Relaxed structures from a DFT study of these cases:
- HfCl4 adsorbed on a full inhibitor layer of butylphosphonic acid (bound by BuPO3H2 → PC4H10O3* + ½ H2; 5.4 per nm²) on bare W(110)
- the reaction HfCl4 → HfCl3* + Cl* at a full inhibitor layer of butylphosphonic acid (bound by BuPO3H2 → PC4H10O3* + ½ H2; 5.4 per nm²) on bare W(110)
- the reaction [C4H10O3P]H* + HfCl4 → [C4H10O3P]HfCl3* + HCl at a full inhibitor layer of butylphosphonic acid (bound by BuPO3H2 → PC4H10O3* + ½ H2; 5.4 per nm²) on bare W(110)
- HfCl4 adsorbed on a full inhibitor layer of butylphosphonic acid (bound by BuPO3H2 → PC4H10O3* + ½ H2; 5.4 per nm²), less one molecule per cell, on bare W(110)
- the reaction HfCl4 → HfCl3* + Cl* at a full inhibitor layer of butylphosphonic acid (bound by BuPO3H2 → PC4H10O3* + ½ H2; 5.4 per nm²), less one molecule per cell, on bare W(110)

They can include metastable forms and reference structures, such as a clean host or a free molecule. Learned potentials proposed many of the starting structures, and made any amorphous part.

A slab (C32Cl4H80HfO24P8W84), relaxed in r2SCAN+rVV10 with the first 42 atoms held:
233
Lattice="12.9382 0 0 -5.9863 11.47 0 0 0 32.5" pbc="T T F"
W 3.862 0.273 6
W 11.586 0.819 6
W 6.373 1.365 6
W 1.159 1.912 6
W 8.883 2.458 6
W 3.669 3.004 6
W -1.545 3.55 6
W 6.179 4.096 6
W 0.965 4.643 6
W 8.69 5.189 6
W 3.476 5.735 6
W -1.738 6.281 6
W 5.986 6.827 6
W 0.772 7.374 6
W 8.497 7.92 6
W 3.283 8.466 6
W -1.931 9.012 6
W 5.793 9.558 6
W 0.579 10.104 6
W -4.635 10.651 6
W 3.09 11.197 6
W 0 0 8.235
W 7.724 0.546 8.235
W 2.51 1.092 8.235
W 10.235 1.639 8.235
W 5.021 2.185 8.235
W -0.193 2.731 8.235
W 7.531 3.277 8.235
W 2.317 3.823 8.235
W 10.042 4.37 8.235
W 4.828 4.916 8.235
W -0.386 5.462 8.235
W 7.338 6.008 8.235
W 2.124 6.554 8.235
W -3.09 7.101 8.235
W 4.635 7.647 8.235
W -0.579 8.193 8.235
W 7.145 8.739 8.235
W 1.931 9.285 8.235
W -3.283 9.832 8.235
W 4.441 10.378 8.235
W -0.772 10.924 8.235
W 8.486 7.907 10.448
W -1.93 9.017 10.444
W 3.86 0.28 10.466
W 11.592 0.833 10.475
W 6.379 1.369 10.48
W 1.152 1.906 10.474
W 8.903 2.47 10.471
W 3.669 3.009 10.474
W -1.551 3.525 10.462
W 6.184 4.106 10.472
W 0.966 4.641 10.471
W 8.692 5.181 10.479
W 3.48 5.742 10.47
W -1.728 6.272 10.455
W 5.977 6.822 10.474
W 0.785 7.397 10.464
W 3.277 8.46 10.467
W 5.779 9.556 10.478
W 0.574 10.101 10.461
W -4.646 10.653 10.457
W 3.09 11.2 10.484
W 7.699 0.551 12.615
W 2.338 3.832 12.628
W -0.395 5.443 12.55
W -3.057 7.134 12.617
W -3.308 9.817 12.576
W 4.437 10.36 12.608
W -0.799 10.925 12.649
W 2.53 1.06 12.673
W 10.245 1.641 12.724
W 5.02 2.198 12.669
W -0.185 2.708 12.701
W 7.557 3.281 12.672
W 10.056 4.373 12.709
W 4.852 4.925 12.704
W 7.384 5.994 12.699
W 2.08 6.58 12.656
W 4.606 7.629 12.693
W -0.577 8.19 12.669
W 7.119 8.711 12.657
W 1.939 9.333 12.698
W -5.978 11.469 12.674
O 10.072 1.364 14.83
O 7.505 3.187 14.758
O 9.935 4.727 14.834
O 5.041 5.012 14.798
O 7.677 5.984 14.787
O -3.065 7.249 14.764
O -0.443 8.128 14.79
O 7.11 8.75 14.76
O 1.857 9.277 14.832
O -1.034 10.916 14.828
O 6.943 11.305 14.821
O 2.711 0.827 14.855
O 5.07 2.285 14.855
O 0.033 2.641 14.86
O 2.397 3.647 14.915
O 1.682 6.75 14.852
O 4.554 7.483 14.881
O -3.309 9.801 14.852
H 3.096 2.977 15.092
H -3.065 8.837 15.051
H 6.319 0.149 15.247
P 9.132 5.993 15.26
P 0.998 8.112 15.296
H 4.613 8.992 15.32
P -2.473 11.092 15.311
O 7.068 0.806 15.351
P 6.484 2.293 15.422
H 0.91 5.665 15.366
O 4.938 9.94 15.434
P 6.528 9.973 15.44
P 0.98 3.467 15.67
P 4.722 6.19 15.694
H 12.329 0.953 15.912
H 10.083 3.735 15.882
O 0.459 4.899 15.906
H 2.644 6.187 15.884
P 10.326 1.6 16.286
O 3.393 5.904 16.491
O 11.776 1.161 16.716
O 10.142 3.089 16.69
H 6.684 5.663 16.877
H 6.365 7.362 16.923
H -1.609 9.074 16.969
C 6.506 2.838 17.136
H 6.077 3.841 17.091
C 9.198 6.02 17.056
C 5.893 6.386 17.052
C 0.956 8.028 17.094
C 7.122 9.95 17.148
C -2.417 11.056 17.101
H 8.28 0.752 17.158
H 1.399 1.707 17.187
H -1.824 6.979 17.209
H 7.811 9.102 17.194
H -5.206 10.85 17.247
C 1.406 2.795 17.276
H -1.738 5.237 17.262
H 0.738 6.982 17.335
H 3.622 11.097 17.294
H 4.412 0.228 17.356
C 9.328 0.673 17.44
H 7.57 2.969 17.367
H 2.445 3.11 17.439
H 8.688 5.124 17.418
H 8.614 6.882 17.396
H 3.094 8.094 17.377
H 0.092 8.601 17.422
H 2.679 0.067 17.508
C -2.319 6.092 17.613
H 2.271 9.603 17.702
C -2.188 9.662 17.686
C 2.198 8.521 17.832
H -3.145 9.141 17.793
H 4.737 2.043 18.074
H 6.149 0.996 18.213
C 5.821 2.042 18.235
H 5.438 10.716 18.244
H 5.566 8.968 18.301
C 6.149 9.895 18.32
H -0.454 2.836 18.36
C 0.546 3.266 18.449
H 0.433 4.353 18.407
C 5.283 6.225 18.442
H 4.744 5.273 18.497
H 4.52 6.989 18.603
C 9.555 1.138 18.881
H -0.539 10.26 18.929
H 9.231 2.179 18.975
H 2.513 6.055 18.991
C -1.48 9.703 19.038
H 10.626 1.139 19.12
C -2.305 6.124 19.14
C 2.175 8.18 19.325
H -1.198 8.688 19.331
H 10.682 3.979 19.396
H 7.059 5.519 19.44
H 9.067 4.664 19.549
H -1.278 6.302 19.478
H 0.867 6.449 19.479
H -2.896 6.977 19.498
H 7.762 0.202 19.615
C 6.116 2.639 19.606
H 5.787 3.68 19.605
C 6.293 6.289 19.579
C 1.916 6.707 19.633
H 6.824 7.246 19.553
C 6.917 10.006 19.633
H -5.456 10.947 19.626
H 7.668 9.209 19.679
H 1.354 1.795 19.804
H 7.2 2.667 19.755
C 1.175 2.878 19.783
C 10.123 4.836 19.773
H 3.139 8.477 19.756
H 1.421 8.793 19.833
C 8.818 0.279 19.901
H 2.161 3.353 19.86
H 3.224 10.728 19.862
H -2.653 11.334 19.877
C -2.326 10.325 20.139
H -3.217 9.723 20.323
H 4.364 1.907 20.652
H 2.151 6.476 20.674
H 5.771 0.852 20.788
C 5.452 1.897 20.754
H 10.222 4.846 20.861
C 5.61 6.109 20.93
H 5.454 9.024 20.892
C 6.032 9.95 20.866
H 5.327 10.782 20.878
H -0.645 2.756 20.958
C 0.314 3.28 20.972
H 0.101 4.353 20.953
H 5.092 5.148 20.983
H 4.856 6.884 21.09
H -1.772 10.393 21.077
C 8.931 0.829 21.316
H 8.49 1.826 21.388
H 9.976 0.918 21.623
H 5.701 2.35 21.716
H 6.32 6.155 21.755
H 6.622 9.997 21.784
H 0.805 3.056 21.92
H 8.426 0.186 22.039
Cl -0.374 7.722 22.123
Cl 8.778 7.57 22.2
Hf -2.217 7.056 23.353
Cl -2.102 4.783 23.756
Cl -2.22 8.193 25.358

A slab (C32H80O24P8W84), relaxed in r2SCAN+rVV10 with the first 42 atoms held:
228
Lattice="12.9382 0 0 -5.9863 11.47 0 0 0 30" pbc="T T F"
W 3.862 0.273 6
W 11.586 0.819 6
W 6.373 1.365 6
W 1.159 1.912 6
W 8.883 2.458 6
W 3.669 3.004 6
W -1.545 3.55 6
W 6.179 4.096 6
W 0.965 4.643 6
W 8.69 5.189 6
W 3.476 5.735 6
W -1.738 6.281 6
W 5.986 6.827 6
W 0.772 7.374 6
W 8.497 7.92 6
W 3.283 8.466 6
W -1.931 9.012 6
W 5.793 9.558 6
W 0.579 10.104 6
W -4.635 10.651 6
W 3.09 11.197 6
W 0 0 8.235
W 7.724 0.546 8.235
W 2.51 1.092 8.235
W 10.235 1.639 8.235
W 5.021 2.185 8.235
W -0.193 2.731 8.235
W 7.531 3.277 8.235
W 2.317 3.823 8.235
W 10.042 4.37 8.235
W 4.828 4.916 8.235
W -0.386 5.462 8.235
W 7.338 6.008 8.235
W 2.124 6.554 8.235
W -3.09 7.101 8.235
W 4.635 7.647 8.235
W -0.579 8.193 8.235
W 7.145 8.739 8.235
W 1.931 9.285 8.235
W -3.283 9.832 8.235
W 4.441 10.378 8.235
W -0.772 10.924 8.235
W -1.931 9.016 10.444
W 3.858 0.281 10.466
W 11.596 0.836 10.471
W 6.378 1.371 10.48
W 1.155 1.904 10.478
W 8.903 2.472 10.469
W 3.67 3.011 10.482
W -1.549 3.526 10.458
W 6.182 4.108 10.478
W 0.97 4.639 10.474
W 8.691 5.181 10.479
W 3.483 5.741 10.477
W -1.728 6.272 10.454
W 5.978 6.822 10.477
W 0.785 7.394 10.464
W 8.484 7.908 10.452
W 3.275 8.456 10.462
W 5.78 9.556 10.476
W 0.573 10.099 10.455
W -4.647 10.652 10.461
W 3.089 11.2 10.476
W -0.392 5.443 12.547
W 7.698 0.548 12.603
W 2.346 3.831 12.638
W -3.054 7.132 12.615
W -3.306 9.813 12.579
W 4.427 10.367 12.581
W -0.794 10.921 12.64
W 2.533 1.055 12.678
W 10.242 1.642 12.71
W 5.023 2.198 12.675
W -0.185 2.709 12.701
W 7.558 3.282 12.674
W 10.057 4.369 12.703
W 4.858 4.931 12.725
W 7.385 5.995 12.703
W 2.078 6.574 12.662
W 4.601 7.64 12.692
W -0.576 8.186 12.667
W 7.118 8.716 12.668
W 1.936 9.329 12.692
W -5.985 11.466 12.68
O 9.976 1.256 14.801
O 0.029 2.68 14.834
O 7.513 3.17 14.759
O 9.946 4.728 14.826
O 7.69 5.985 14.79
O -3.047 7.245 14.779
O 4.5 7.521 14.846
O -0.448 8.122 14.792
O 7.129 8.758 14.776
O 1.849 9.274 14.818
O -0.997 10.893 14.797
O 6.92 11.302 14.838
O 2.742 0.794 14.885
O 5.086 2.268 14.853
O 5.072 5.067 14.862
O 1.678 6.741 14.872
O -3.275 9.776 14.87
O 2.416 3.623 14.993
H 3.061 2.886 15.107
H -3.037 8.802 15.054
H 6.341 0.125 15.234
P 9.144 5.99 15.261
P 0.995 8.108 15.291
P -2.427 11.058 15.31
O 7.084 0.784 15.367
P 6.497 2.27 15.424
H 0.913 5.647 15.423
H 4.66 8.967 15.366
P 6.572 9.967 15.5
O 5 9.88 15.646
P 0.978 3.448 15.694
P 4.717 6.266 15.712
H 12.267 0.921 15.833
H 9.988 3.698 15.815
H 2.646 6.186 15.948
O 0.497 4.885 15.991
P 10.25 1.557 16.241
O 3.415 5.963 16.55
O 11.728 1.21 16.628
O 9.991 3.039 16.618
H 6.781 6.97 16.612
H 1.645 1.671 17.047
C 5.803 6.789 17.046
C 6.493 2.82 17.133
H 5.981 3.782 17.067
H -1.801 5.089 17.121
C 9.156 5.961 17.058
C 0.98 8.08 17.097
H -4.817 10.678 17.084
C -2.271 11.036 17.1
H -1.683 8.957 17.203
C 7.296 9.967 17.157
H 4.674 0.058 17.264
H 8.302 0.6 17.252
C 1.232 2.66 17.269
H 8.498 5.129 17.329
H 5.369 7.772 17.272
H 3.123 8.233 17.314
H 7.75 8.977 17.256
H 7.545 3.036 17.351
H 8.676 6.874 17.423
H 0.814 7.04 17.397
H 0.104 8.643 17.42
C 9.362 0.645 17.496
H 2.256 9.737 17.494
H 3.768 11.098 17.454
H 2.96 0.215 17.551
H 0.226 2.484 17.655
C -2.415 5.765 17.715
H -1.875 6.717 17.739
C 2.225 8.678 17.748
C -2.239 9.682 17.805
H 3.087 3.586 17.93
H -3.248 9.277 17.899
H 4.812 1.863 18.084
H 6.316 0.959 18.218
C 5.889 1.97 18.242
C 2.062 3.434 18.287
H 6.62 5.212 18.278
C 5.86 5.989 18.348
H 5.975 11.241 18.284
H 1.638 4.435 18.406
C 6.475 10.281 18.402
H 4.906 5.483 18.528
H 5.69 9.53 18.541
C 9.602 1.285 18.869
H 9.098 2.254 18.901
H 10.668 1.504 19.008
H -0.784 3.981 19.085
H 9.698 4.332 19.063
C -2.565 5.193 19.122
H -0.597 10.214 19.086
H 3.087 6.499 19.234
C -1.623 9.839 19.192
H 7.112 7.434 19.319
C 2.266 8.504 19.264
H 2.638 1.784 19.546
H 1.351 6.543 19.493
C 6.195 6.876 19.541
H -1.032 7.783 19.533
H -4.814 11.118 19.487
C 6.117 2.574 19.624
C 2.064 2.716 19.634
H 3.164 9.006 19.639
C 7.37 10.335 19.637
H 5.613 3.542 19.672
C -1.245 4.738 19.724
C 2.287 7.055 19.727
H 5.404 7.625 19.666
H 1.416 9.026 19.722
H 7.928 9.397 19.736
H -2.171 10.624 19.728
H 8.087 0.107 19.839
H 7.184 2.787 19.752
H -0.538 5.566 19.814
H -3.054 5.923 19.777
H 1.038 2.414 19.878
C 9.121 0.42 20.024
C -1.623 8.563 20.016
H 3.727 10.972 20.049
H -2.639 8.178 20.14
H 3.615 3.947 20.523
H 4.564 1.464 20.653
H -1.378 4.306 20.719
H 7.173 5.36 20.745
H 12.053 0.096 20.848
H 6.161 0.73 20.771
C 5.628 1.684 20.757
C 2.615 3.575 20.762
C 6.373 6.099 20.837
H 2.434 6.986 20.807
H 1.974 4.443 20.927
C 6.595 10.613 20.915
H -1.205 8.729 21.011
H 5.457 5.566 21.104
H 5.847 9.835 21.097
C 9.223 1.133 21.365
H 8.602 2.032 21.383
H 10.252 1.443 21.565
H 5.774 2.161 21.729
H 2.681 3.02 21.699
H 6.624 6.762 21.668
H 7.251 10.654 21.786
H 8.903 0.491 22.188

A slab (C32H80O24P8W84), relaxed in r2SCAN+rVV10 with the first 42 atoms held:
228
Lattice="12.9382 0 0 -5.9863 11.47 0 0 0 30" pbc="T T F"
W 3.862 0.273 6
W 11.586 0.819 6
W 6.373 1.365 6
W 1.159 1.912 6
W 8.883 2.458 6
W 3.669 3.004 6
W -1.545 3.55 6
W 6.179 4.096 6
W 0.965 4.643 6
W 8.69 5.189 6
W 3.476 5.735 6
W -1.738 6.281 6
W 5.986 6.827 6
W 0.772 7.374 6
W 8.497 7.92 6
W 3.283 8.466 6
W -1.931 9.012 6
W 5.793 9.558 6
W 0.579 10.104 6
W -4.635 10.651 6
W 3.09 11.197 6
W 0 0 8.235
W 7.724 0.546 8.235
W 2.51 1.092 8.235
W 10.235 1.639 8.235
W 5.021 2.185 8.235
W -0.193 2.731 8.235
W 7.531 3.277 8.235
W 2.317 3.823 8.235
W 10.042 4.37 8.235
W 4.828 4.916 8.235
W -0.386 5.462 8.235
W 7.338 6.008 8.235
W 2.124 6.554 8.235
W -3.09 7.101 8.235
W 4.635 7.647 8.235
W -0.579 8.193 8.235
W 7.145 8.739 8.235
W 1.931 9.285 8.235
W -3.283 9.832 8.235
W 4.441 10.378 8.235
W -0.772 10.924 8.235
W 8.486 7.906 10.447
W -1.928 9.017 10.44
W 3.859 0.28 10.467
W 11.592 0.832 10.478
W 6.378 1.369 10.479
W 1.152 1.906 10.475
W 8.903 2.47 10.473
W 3.668 3.009 10.474
W -1.551 3.525 10.462
W 6.185 4.106 10.472
W 0.966 4.64 10.471
W 8.692 5.18 10.478
W 3.479 5.742 10.472
W -1.727 6.273 10.453
W 5.977 6.822 10.473
W 0.787 7.396 10.465
W 3.278 8.461 10.469
W 5.78 9.556 10.48
W 0.575 10.101 10.461
W -4.648 10.654 10.456
W 3.09 11.2 10.484
W -0.395 5.448 12.546
W 7.696 0.552 12.614
W 2.338 3.828 12.627
W -3.055 7.13 12.61
W -3.307 9.817 12.57
W 4.441 10.358 12.618
W -0.8 10.923 12.65
W 0.008 0.005 12.674
W 2.528 1.057 12.678
W 10.241 1.642 12.723
W 5.015 2.197 12.663
W -0.185 2.715 12.703
W 7.556 3.283 12.672
W 10.059 4.373 12.704
W 4.853 4.93 12.701
W 7.386 5.994 12.701
W 2.078 6.575 12.663
W 4.605 7.625 12.692
W -0.575 8.19 12.666
W 7.12 8.712 12.654
W 1.94 9.328 12.698
O 10.043 1.383 14.826
O 5.05 2.294 14.847
O 7.493 3.202 14.77
O 9.96 4.729 14.84
O 5.019 5.012 14.795
O 7.701 5.986 14.785
O -3.044 7.253 14.774
O -0.449 8.14 14.779
O 7.094 8.755 14.764
O 1.867 9.268 14.825
O -3.315 9.772 14.818
O -1.04 10.903 14.841
O 6.936 11.316 14.846
O 2.707 0.801 14.871
O 0.028 2.696 14.854
O 2.419 3.635 14.921
O 1.655 6.737 14.898
O 4.542 7.485 14.891
H -3.09 8.796 15.022
H 3.153 3 15.094
H 6.293 0.157 15.234
O 7.046 0.812 15.333
P 9.156 5.994 15.261
P 0.99 8.117 15.294
H 4.563 9.014 15.275
O 4.893 9.966 15.335
P -2.489 11.053 15.308
P 6.466 2.301 15.41
P 6.486 9.976 15.422
H 0.91 5.625 15.49
P 1.021 3.43 15.697
P 4.71 6.189 15.697
H 12.28 0.922 15.907
H 10.078 3.754 15.882
H 2.635 6.191 15.928
O 0.549 4.852 16.076
P 10.29 1.617 16.281
O 3.398 5.907 16.519
O 11.739 1.174 16.709
O 10.11 3.102 16.695
H 6.681 5.611 16.783
H 6.411 7.312 16.888
H -1.718 8.924 16.912
H 1.296 1.517 16.989
C 5.919 6.347 17.02
H 8.233 0.76 17.11
C 6.441 2.808 17.136
H 5.992 3.803 17.113
C 9.155 5.994 17.059
C 0.898 8.13 17.089
C -2.471 10.929 17.1
C 1.417 2.577 17.215
H 7.619 9.013 17.23
C 6.985 9.902 17.165
H 0.126 8.858 17.336
H -5.294 10.76 17.321
H 3.576 11.118 17.292
H 4.386 0.031 17.414
C 9.273 0.693 17.421
H 2.482 2.749 17.411
H 7.491 2.94 17.422
H 8.574 5.116 17.358
H 8.574 6.869 17.366
H 0.505 7.149 17.377
H 3.034 7.974 17.438
H -1.834 5.136 17.463
H -3.345 11.435 17.513
H -1.883 6.881 17.59
H -3.306 9.002 17.624
C -2.33 9.496 17.615
C -2.45 5.971 17.803
H 2.346 9.554 17.753
H 4.645 1.899 17.873
C 2.168 8.482 17.864
H 6.087 0.914 18.104
C 5.705 1.942 18.144
H -0.46 3.139 18.145
H 5.2 9.089 18.102
C 5.942 9.877 18.277
H 5.401 10.823 18.276
C 0.584 2.987 18.432
C 5.405 6.164 18.446
H 4.735 5.299 18.494
H 4.792 7.022 18.741
H 0.956 3.942 18.811
C 9.454 1.163 18.867
H 9.117 2.202 18.956
C -1.717 9.443 19.013
H -0.808 10.058 19.024
H 0.211 1.001 19.106
H 10.518 1.175 19.134
H 1.074 6.196 19.114
H 7.061 5.039 19.225
H 2.82 6.099 19.236
H -1.392 8.422 19.222
C -2.723 5.839 19.302
H 7.281 6.761 19.317
C 2.054 8.124 19.347
C 6.536 5.973 19.449
H 7.651 0.207 19.545
C 0.658 1.916 19.512
H 9.605 4.94 19.456
C 5.824 2.469 19.568
H 5.387 3.47 19.607
C 1.943 6.627 19.611
H -3.345 6.682 19.63
C 6.614 9.681 19.632
H 1.711 1.681 19.72
H 7.089 8.695 19.662
H 7.43 10.405 19.726
H 6.884 2.589 19.819
H -0.837 4.935 19.849
H 1.191 8.644 19.781
H 3.114 10.741 19.813
C 8.699 0.287 19.858
H 2.934 8.514 19.871
H -3.061 10.899 19.917
H -0.891 6.67 20.129
C -2.662 9.901 20.114
C -1.481 5.753 20.172
H -3.509 9.218 20.199
H 4.076 1.478 20.376
H 5.571 0.57 20.592
C 5.143 1.576 20.593
H -1.097 2.539 20.622
H 1.843 6.419 20.679
H 4.825 9.152 20.745
C -0.044 2.306 20.804
C 5.671 9.841 20.813
H 5.268 10.855 20.849
C 6.048 5.966 20.89
H 5.301 5.185 21.052
H 5.58 6.92 21.147
H -2.16 9.934 21.083
H 0.415 3.192 21.25
H -1.741 5.579 21.219
C 8.774 0.812 21.285
H 8.317 1.801 21.366
H -0.001 1.5 21.539
H 9.811 0.906 21.616
H 5.241 1.978 21.603
H 6.867 5.795 21.591
H 6.18 9.649 21.76
H 8.261 0.149 21.985

A slab (C32H80O24P8W84), relaxed in r2SCAN+rVV10 with the first 42 atoms held:
228
Lattice="12.9382 0 0 -5.9863 11.47 0 0 0 30" pbc="T T F"
W 3.862 0.273 6
W 11.586 0.819 6
W 6.373 1.365 6
W 1.159 1.912 6
W 8.883 2.458 6
W 3.669 3.004 6
W -1.545 3.55 6
W 6.179 4.096 6
W 0.965 4.643 6
W 8.69 5.189 6
W 3.476 5.735 6
W -1.738 6.281 6
W 5.986 6.827 6
W 0.772 7.374 6
W 8.497 7.92 6
W 3.283 8.466 6
W -1.931 9.012 6
W 5.793 9.558 6
W 0.579 10.104 6
W -4.635 10.651 6
W 3.09 11.197 6
W 0 0 8.235
W 7.724 0.546 8.235
W 2.51 1.092 8.235
W 10.235 1.639 8.235
W 5.021 2.185 8.235
W -0.193 2.731 8.235
W 7.531 3.277 8.235
W 2.317 3.823 8.235
W 10.042 4.37 8.235
W 4.828 4.916 8.235
W -0.386 5.462 8.235
W 7.338 6.008 8.235
W 2.124 6.554 8.235
W -3.09 7.101 8.235
W 4.635 7.647 8.235
W -0.579 8.193 8.235
W 7.145 8.739 8.235
W 1.931 9.285 8.235
W -3.283 9.832 8.235
W 4.441 10.378 8.235
W -0.772 10.924 8.235
W 8.485 7.907 10.449
W -1.929 9.017 10.444
W 3.859 0.28 10.467
W 11.593 0.833 10.475
W 6.379 1.369 10.48
W 1.153 1.905 10.475
W 8.903 2.471 10.471
W 3.67 3.008 10.475
W -1.551 3.525 10.462
W 6.185 4.105 10.473
W 0.966 4.64 10.47
W 8.691 5.181 10.48
W 3.48 5.742 10.47
W -1.728 6.273 10.454
W 5.978 6.822 10.474
W 0.785 7.396 10.465
W 3.277 8.459 10.466
W 5.78 9.557 10.478
W 0.573 10.101 10.46
W -4.647 10.653 10.458
W 3.09 11.201 10.482
W -0.395 5.444 12.548
W 7.701 0.55 12.607
W 2.34 3.832 12.626
W -3.055 7.134 12.615
W -3.309 9.816 12.576
W 4.436 10.362 12.605
W 0.006 -0.001 12.677
W 2.529 1.058 12.675
W 10.244 1.642 12.723
W 5.018 2.197 12.67
W -0.184 2.711 12.701
W 7.555 3.278 12.678
W 10.056 4.372 12.706
W 4.852 4.927 12.702
W 7.385 5.994 12.701
W 2.08 6.577 12.657
W 4.605 7.63 12.691
W -0.576 8.191 12.67
W 7.118 8.712 12.659
W 1.94 9.331 12.696
W -0.798 10.925 12.65
O 10.056 1.362 14.83
O 7.49 3.187 14.772
O 9.946 4.726 14.835
O 5.029 5.016 14.799
O 7.688 5.984 14.79
O -3.056 7.25 14.768
O -0.439 8.129 14.794
O 7.107 8.75 14.768
O 1.867 9.273 14.828
O -3.312 9.789 14.848
O -1.037 10.91 14.83
O 6.939 11.307 14.84
O 2.706 0.817 14.865
O 5.048 2.298 14.86
O 0.04 2.664 14.854
O 2.415 3.646 14.916
O 1.681 6.741 14.867
O 4.539 7.487 14.883
H -3.071 8.821 15.043
H 3.138 2.999 15.091
H 6.278 0.164 15.268
P 9.143 5.991 15.259
P 1.005 8.111 15.293
H 4.606 8.993 15.323
P -2.479 11.079 15.31
O 7.025 0.817 15.412
P 6.458 2.308 15.439
H 0.916 5.648 15.411
O 4.934 9.938 15.449
P 6.523 9.97 15.448
P 1.007 3.452 15.677
P 4.716 6.196 15.694
H 12.311 0.933 15.905
H 10.078 3.742 15.877
H 2.643 6.181 15.915
O 0.506 4.881 15.978
P 10.314 1.607 16.282
O 3.401 5.908 16.515
O 11.768 1.178 16.709
O 10.126 3.094 16.689
H 6.689 5.657 16.828
H 6.396 7.357 16.873
H -1.623 9.035 16.949
C 5.912 6.39 17.025
H 8.274 0.73 17.134
H 1.335 1.623 17.108
H 6.001 3.857 17.109
C 9.209 6.015 17.056
C 0.961 8.059 17.094
C -2.416 11.019 17.102
C 1.416 2.703 17.249
C 6.453 2.865 17.152
H -1.806 6.953 17.228
H 7.744 9.042 17.225
C 7.106 9.929 17.165
H -1.737 5.212 17.287
H -5.169 10.792 17.265
H 3.64 11.112 17.325
H 4.435 0.161 17.358
C 9.316 0.683 17.439
H 2.473 2.936 17.427
H 7.511 3.011 17.401
H 8.685 5.125 17.415
H 8.632 6.884 17.389
H 0.699 7.03 17.358
H 3.099 8.049 17.393
H 0.122 8.679 17.402
H 2.699 0.049 17.526
C -2.314 6.073 17.629
H -3.175 9.096 17.741
C -2.213 9.612 17.665
H 2.332 9.598 17.662
C 2.218 8.525 17.825
H 4.688 1.99 18.017
H 6.136 1.003 18.198
C 5.763 2.034 18.222
H -0.48 2.987 18.233
H 5.417 9.098 18.248
C 6.112 9.942 18.321
H 5.513 10.85 18.264
C 0.577 3.169 18.437
C 5.37 6.249 18.445
H 4.753 5.348 18.523
H 0.7 4.248 18.569
H 4.698 7.079 18.68
C 9.502 1.182 18.874
H 9.131 2.209 18.948
C -1.53 9.621 19.032
H -0.621 10.233 18.968
H 10.569 1.235 19.127
H 2.564 6.106 19.092
C -2.315 6.109 19.157
H 7.079 5.279 19.294
H 7.178 7.019 19.323
C 2.175 8.231 19.327
H -1.197 8.609 19.276
H 10.7 3.969 19.435
H 0.903 1.359 19.54
C 6.488 6.182 19.475
H -1.293 6.3 19.505
H 0.886 6.483 19.469
H -2.919 6.958 19.505
H 7.741 0.184 19.596
C 5.969 2.611 19.618
H 5.545 3.618 19.646
H 9.076 4.629 19.556
C 1 2.438 19.706
C 1.92 6.768 19.676
C 6.845 9.909 19.658
H -5.323 10.687 19.653
H 7.043 2.729 19.801
C 10.123 4.821 19.797
H 3.133 8.541 19.761
H 1.414 8.859 19.805
H 7.386 8.962 19.758
C 8.789 0.305 19.894
H 2.065 2.627 19.888
H 3.237 10.771 19.868
H -2.819 11.13 19.925
C -2.424 10.136 20.15
H -3.275 9.468 20.297
H 4.264 1.678 20.576
H 5.757 0.754 20.722
C 5.344 1.766 20.716
H 2.102 6.579 20.736
H -0.868 2.594 20.794
H 5.492 11.116 20.83
C 0.187 2.841 20.928
H 10.209 4.855 20.886
C 5.973 6.188 20.906
H 5.111 9.397 20.861
C 5.932 10.118 20.855
H 0.252 3.919 21.102
H 5.292 5.352 21.084
H 5.42 7.107 21.117
H -1.884 10.204 21.096
C 8.864 0.866 21.307
H 8.389 1.849 21.367
H 9.901 0.989 21.629
H 6.788 6.114 21.629
H 5.516 2.201 21.703
H 0.539 2.333 21.827
H 6.474 10.014 21.798
H 8.369 0.212 22.028
